Relaxed crystal structures

LiB (R-3m), relaxed in r2SCAN:
{"group": "R-3m", "cell": {"a": 3.049, "c": 17.078}, "sites": [["Li", "6c", 0, 0, 0.0807], ["B", "6c", 0, 0, 0.3333]]}

LiPd (I41/amd), relaxed in r2SCAN:
{"group": "I4_1/amd", "origin": 1, "cell": {"a": 3.691, "c": 8.077}, "sites": [["Li", "4a", 0, 0, 0], ["Pd", "4b", 0, 0, 0.5]]}
